Relaxed crystal structures

La3SnB (Pm-3m), relaxed in r2SCAN+rVV10:
{"group": "Pm-3m", "cell": {"a": 5.3}, "sites": [["La", "3c", 0, 0.5, 0.5], ["Sn", "1a", 0, 0, 0], ["B", "1b", 0.5, 0.5, 0.5]]}

Ti3SnC (Pm-3m), relaxed in r2SCAN+rVV10:
{"group": "Pm-3m", "cell": {"a": 4.22}, "sites": [["Ti", "3c", 0, 0.5, 0.5], ["Sn", "1a", 0, 0, 0], ["C", "1b", 0.5, 0.5, 0.5]]}

Th3SnC (Pm-3m), relaxed in r2SCAN:
{"group": "Pm-3m", "cell": {"a": 5.075}, "sites": [["Th", "3c", 0, 0.5, 0.5], ["Sn", "1a", 0, 0, 0], ["C", "1b", 0.5, 0.5, 0.5]]}

Y3SnB (Pm-3m), relaxed in r2SCAN+rVV10:
{"group": "Pm-3m", "cell": {"a": 5.004}, "sites": [["Y", "3c", 0, 0.5, 0.5], ["Sn", "1a", 0, 0, 0], ["B", "1b", 0.5, 0.5, 0.5]]}

SnNbO3 (R3m), relaxed in r2SCAN:
{"group": "R3m", "cell": {"a": 5.746, "c": 7.172}, "sites": [["Sn", "3a", 0, 0, 0.06], ["Nb", "3a", 0, 0, 0.4795], ["O", "9b", 0.1608, 0.8392, 0.2935]]}

Ce3SnC (Pm-3m), relaxed in r2SCAN+rVV10:
{"group": "Pm-3m", "cell": {"a": 4.984}, "sites": [["Ce", "3c", 0, 0.5, 0.5], ["Sn", "1a", 0, 0, 0], ["C", "1b", 0.5, 0.5, 0.5]]}
